Relaxed structures: R-3m SnSb2Te4(0001) on P212121 BaGeO3(001)

8 cells of SnSb2Te4(0001) on 5 of BaGeO3(001), with [10-10] along [110]; the film is strained by +3.3% and −2.5% in the plane and −0.3% along its normal. The learned potential PET-MAD placed the film on the substrate, for up to three pairs of terminations. DFT then relaxed up to 6 Å on each side of the interface, with the rest of the substrate held and the rest of the film rigid, and the same atoms of each slab alone.

The interface (30 Ba, 30 Ge, 90 O, 32 Sb, 16 Sn and 64 Te atoms), relaxed in r2SCAN+rVV10:
262
Lattice="4.5937 5.7 0 -13.7812 11.4001 0 0 0 60.48" pbc="T T F"
O -3.515 5.239 7.738
O 1.078 5.239 7.738
O -12.703 10.939 7.738
O -8.109 10.939 7.738
O -3.515 10.939 7.738
Ba -5.884 6.708 8.141
Ba -1.291 6.708 8.141
Ba 3.303 6.708 8.141
Ba -10.478 12.408 8.141
Ba -5.884 12.408 8.141
O 1.075 2.298 8.669
O -8.113 7.998 8.669
O -3.519 7.998 8.669
O 1.075 7.998 8.669
O -8.113 13.698 8.669
Ge -3.809 3.985 8.853
Ge 0.784 3.985 8.853
Ge -8.403 9.685 8.853
Ge -3.809 9.685 8.853
Ge -8.403 15.385 8.853
O -1.013 4.011 9.192
O -10.2 9.711 9.192
O -5.606 9.711 9.192
O -1.013 9.711 9.192
O -10.2 15.411 9.192
O -3.312 4.425 10.553
O 1.281 4.425 10.553
O -7.906 10.125 10.553
O -3.312 10.125 10.553
O -7.906 15.825 10.553
Ge -1.535 4.561 10.821
Ge 3.059 4.561 10.821
Ge -10.722 10.261 10.821
Ge -6.128 10.261 10.821
Ge -1.535 10.261 10.821
O -5.834 6.267 10.905
O -1.24 6.267 10.905
O 3.354 6.267 10.905
O -10.428 11.967 10.905
O -5.834 11.967 10.905
Ba 0.997 1.797 11.626
Ba -8.19 7.496 11.626
Ba -3.597 7.497 11.626
Ba 0.997 7.496 11.626
Ba -8.19 13.197 11.626
O -1.189 3.496 12.125
O -10.376 9.196 12.125
O -5.782 9.196 12.125
O -1.189 9.196 12.125
O -10.376 14.896 12.125
O -3.424 6.344 13.999
O 1.17 6.344 13.999
O -12.611 12.044 13.999
O -8.018 12.044 13.999
O -3.424 12.044 13.999
Ba -5.633 4.665 14.476
Ba -1.04 4.665 14.476
Ba 3.554 4.665 14.476
Ba -10.227 10.365 14.476
Ba -5.633 10.365 14.476
O -3.398 3.449 15.13
O 1.196 3.449 15.13
O -7.992 9.149 15.13
O -3.398 9.149 15.13
O -7.992 14.849 15.13
Ge -7.7 7.454 15.279
Ge -3.106 7.454 15.279
Ge 1.488 7.454 15.279
Ge -12.293 13.154 15.279
Ge -7.7 13.154 15.279
O -1.322 1.648 15.596
O -5.915 7.348 15.596
O -1.322 7.348 15.596
O -10.509 13.048 15.596
O -5.915 13.048 15.596
O -8.212 6.902 16.921
O -3.618 6.902 16.921
O 0.975 6.902 16.921
O -12.806 12.602 16.921
O -8.212 12.602 16.921
Ge -0.809 1.097 17.238
Ge -5.403 6.797 17.238
Ge -0.809 6.797 17.238
Ge -9.997 12.497 17.238
Ge -5.403 12.497 17.238
O -5.695 5.101 17.387
O -1.101 5.101 17.387
O 3.493 5.101 17.387
O -10.289 10.802 17.387
O -5.695 10.802 17.387
Ba -3.337 3.885 18.042
Ba 1.257 3.885 18.042
Ba -7.93 9.585 18.042
Ba -3.337 9.585 18.042
Ba -7.93 15.285 18.042
O -1.127 2.206 18.518
O -5.721 7.906 18.518
O -1.127 7.906 18.518
O -10.315 13.606 18.518
O -5.721 13.606 18.518
O -3.514 5.028 20.41
O 1.09 5.033 20.406
O -3.485 10.728 20.401
O -12.699 10.771 20.383
O -8.115 10.777 20.371
Ba -5.899 6.714 20.878
Ba -1.31 6.719 20.89
Ba 3.289 6.737 20.892
Ba -10.494 12.449 20.891
Ba -5.911 12.429 20.869
O -8.143 7.979 21.521
O 1.054 2.253 21.623
O -3.553 7.941 21.606
O 1.048 7.943 21.608
O -8.13 13.686 21.568
Ge -3.846 3.944 21.705
Ge 0.757 3.956 21.707
Ge -3.844 9.646 21.69
Ge -8.449 9.678 21.651
Ge -8.426 15.387 21.68
O -5.623 9.785 21.945
O -1.024 4.068 21.983
O -10.22 9.798 21.962
O -1.03 9.754 21.994
O -10.205 15.502 21.977
O -3.322 4.489 23.339
O 1.283 4.51 23.338
O -7.923 10.218 23.283
O -3.33 10.194 23.326
O -7.903 15.943 23.31
Ge -6.133 10.261 23.628
Ge -1.525 4.56 23.662
Ge 3.079 4.573 23.663
Ge -1.539 10.241 23.67
Ge -10.699 10.282 23.656
O -5.833 6.232 23.806
O -1.247 6.26 23.761
O 3.349 6.269 23.816
O -10.413 11.975 23.8
O -5.833 11.951 23.773
Ba -8.189 7.512 24.284
Ba -8.167 13.245 24.343
Ba 0.996 1.793 24.39
Ba -3.601 7.482 24.381
Ba 0.979 7.495 24.379
O -1.208 3.373 24.843
O -5.848 9.024 24.768
O -1.25 9.033 24.845
O -10.407 9.056 24.805
O -10.371 14.761 24.818
Te 2.134 3.483 27.642
Te -5.254 4.873 27.609
Te -12.235 10.588 27.61
Te -1.802 1.991 27.687
Te -1.241 6.272 27.659
Te -4.68 9.112 27.678
Te -8.187 11.915 27.745
Te -8.737 7.637 27.805
Sb -0.23 3.97 29.329
Sb 3.747 5.402 29.286
Sb -3.742 6.771 29.31
Sb 0.307 8.218 29.333
Sb -3.099 10.985 29.324
Sb -10.694 12.498 29.293
Sb -7.156 9.57 29.395
Sb -6.662 13.878 29.372
Te 0.693 1.621 31.291
Te -2.757 4.472 31.339
Te 1.258 5.913 31.296
Te -6.173 7.327 31.305
Te -2.143 8.736 31.327
Te -9.638 10.174 31.27
Te -5.62 11.621 31.277
Te -9.062 14.428 31.299
Sn -1.752 2.165 33.186
Sn 2.268 3.59 33.186
Sn -5.197 5.015 33.186
Sn -1.178 6.44 33.186
Sn -8.642 7.865 33.186
Sn -4.623 9.29 33.186
Sn -12.088 10.715 33.186
Sn -8.068 12.14 33.186
Te -0.214 4.081 35.062
Te 3.806 5.506 35.062
Te -3.659 6.931 35.062
Te 0.361 8.356 35.062
Te -7.104 9.781 35.062
Te -3.085 11.206 35.062
Te -10.55 12.631 35.062
Te -6.53 14.056 35.062
Sb 0.746 1.723 37.034
Sb -2.7 4.573 37.034
Sb 1.32 5.998 37.034
Sb -6.145 7.423 37.034
Sb -2.125 8.848 37.034
Sb -9.59 10.274 37.034
Sb -5.571 11.698 37.034
Sb -9.016 14.549 37.034
Te -1.729 2.225 38.677
Te 2.291 3.65 38.677
Te -5.174 5.075 38.677
Te -1.155 6.5 38.677
Te -8.62 7.925 38.677
Te -4.6 9.35 38.677
Te -12.065 10.775 38.677
Te -8.045 12.2 38.677
Te -0.255 4.009 41.754
Te 3.764 5.434 41.754
Te -3.7 6.859 41.754
Te 0.319 8.284 41.754
Te -7.146 9.709 41.754
Te -3.126 11.134 41.754
Te -10.591 12.559 41.754
Te -6.572 13.984 41.754
Sb 0.721 1.657 43.4
Sb -2.724 4.507 43.4
Sb 1.296 5.932 43.4
Sb -6.169 7.357 43.4
Sb -2.15 8.782 43.4
Sb -9.614 10.207 43.4
Sb -5.595 11.632 43.4
Sb -9.04 14.482 43.4
Te -1.761 2.15 45.372
Te 2.258 3.575 45.372
Te -5.206 5 45.372
Te -1.187 6.425 45.372
Te -8.652 7.85 45.372
Te -4.632 9.275 45.372
Te -12.097 10.7 45.372
Te -8.077 12.125 45.372
Sn -0.221 4.065 47.249
Sn 3.799 5.49 47.249
Sn -3.666 6.915 47.249
Sn 0.354 8.34 47.249
Sn -7.111 9.765 47.249
Sn -3.092 11.19 47.249
Sn -10.556 12.615 47.249
Sn -6.537 14.04 47.249
Te 0.773 1.76 49.113
Te -2.672 4.611 49.113
Te 1.347 6.035 49.113
Te -6.117 7.46 49.113
Te -2.098 8.886 49.113
Te -9.563 10.31 49.113
Te -5.543 11.736 49.113
Te -8.988 14.586 49.113
Sb -1.699 2.288 51.091
Sb 2.321 3.713 51.091
Sb -5.144 5.138 51.091
Sb -1.125 6.563 51.091
Sb -8.59 7.988 51.091
Sb -4.57 9.413 51.091
Sb -12.035 10.838 51.091
Sb -8.015 12.263 51.091
Te -0.141 4.231 52.742
Te 3.879 5.656 52.742
Te -3.586 7.081 52.742
Te 0.433 8.506 52.742
Te -7.032 9.931 52.742
Te -3.012 11.356 52.742
Te -10.477 12.781 52.742
Te -6.457 14.206 52.742

The strained slab of R-3m SnSb2Te4(0001) alone (32 Sb, 16 Sn and 64 Te atoms), relaxed in r2SCAN+rVV10:
112
Lattice="4.5937 5.7 0 -13.7812 11.4001 0 0 0 38.4" pbc="T T F"
Te -1.849 1.992 6.673
Te 2.17 3.416 6.673
Te -5.294 4.842 6.673
Te -1.275 6.267 6.673
Te -8.74 7.691 6.673
Te -4.72 9.117 6.673
Te -12.185 10.541 6.673
Te -8.165 11.967 6.673
Sb -0.293 3.928 8.316
Sb 3.727 5.352 8.315
Sb -3.737 6.778 8.315
Sb 0.282 8.203 8.315
Sb -7.183 9.627 8.316
Sb -3.163 11.053 8.316
Sb -10.629 12.477 8.316
Sb -6.609 13.902 8.315
Te 0.692 1.618 10.286
Te -2.753 4.468 10.286
Te 1.266 5.893 10.286
Te -6.199 7.318 10.286
Te -2.179 8.743 10.286
Te -9.644 10.168 10.286
Te -5.624 11.593 10.286
Te -9.07 14.443 10.286
Sn -1.763 2.158 12.168
Sn 2.256 3.583 12.168
Sn -5.208 5.008 12.168
Sn -1.189 6.433 12.168
Sn -8.654 7.858 12.168
Sn -4.634 9.283 12.168
Sn -12.099 10.708 12.168
Sn -8.079 12.133 12.168
Te -0.225 4.074 14.044
Te 3.795 5.499 14.044
Te -3.67 6.924 14.044
Te 0.349 8.349 14.044
Te -7.116 9.774 14.044
Te -3.096 11.199 14.044
Te -10.561 12.624 14.044
Te -6.541 14.049 14.044
Sb 0.735 1.716 16.017
Sb -2.711 4.566 16.017
Sb 1.309 5.991 16.017
Sb -6.156 7.416 16.017
Sb -2.137 8.841 16.017
Sb -9.601 10.266 16.017
Sb -5.582 11.691 16.017
Sb -9.027 14.541 16.017
Te -1.74 2.218 17.66
Te 2.279 3.643 17.66
Te -5.186 5.068 17.66
Te -1.166 6.493 17.66
Te -8.631 7.918 17.66
Te -4.611 9.343 17.66
Te -12.076 10.768 17.66
Te -8.057 12.193 17.66
Te -0.267 4.002 20.736
Te 3.753 5.426 20.736
Te -3.712 6.851 20.736
Te 0.308 8.277 20.736
Te -7.157 9.702 20.736
Te -3.138 11.127 20.736
Te -10.602 12.552 20.736
Te -6.583 13.977 20.736
Sb 0.71 1.65 22.382
Sb -2.735 4.5 22.382
Sb 1.284 5.925 22.382
Sb -6.181 7.35 22.382
Sb -2.161 8.775 22.382
Sb -9.626 10.2 22.382
Sb -5.606 11.625 22.382
Sb -9.052 14.475 22.382
Te -1.772 2.143 24.354
Te 2.247 3.568 24.354
Te -5.218 4.993 24.354
Te -1.198 6.418 24.354
Te -8.663 7.843 24.354
Te -4.643 9.268 24.354
Te -12.108 10.693 24.354
Te -8.089 12.118 24.354
Sn -0.232 4.058 26.232
Sn 3.788 5.482 26.232
Sn -3.677 6.908 26.232
Sn 0.342 8.333 26.232
Sn -7.123 9.758 26.232
Sn -3.103 11.183 26.232
Sn -10.568 12.608 26.232
Sn -6.548 14.033 26.232
Te 0.762 1.753 28.095
Te -2.683 4.603 28.095
Te 1.336 6.028 28.095
Te -6.129 7.453 28.095
Te -2.109 8.878 28.095
Te -9.574 10.303 28.095
Te -5.554 11.728 28.095
Te -9 14.579 28.095
Sb -1.71 2.281 30.073
Sb 2.309 3.706 30.073
Sb -5.156 5.131 30.073
Sb -1.136 6.556 30.073
Sb -8.601 7.981 30.073
Sb -4.581 9.406 30.073
Sb -12.046 10.831 30.073
Sb -8.027 12.256 30.073
Te -0.152 4.224 31.725
Te 3.867 5.649 31.725
Te -3.598 7.074 31.725
Te 0.422 8.499 31.725
Te -7.043 9.924 31.725
Te -3.023 11.349 31.725
Te -10.488 12.774 31.725
Te -6.469 14.199 31.725
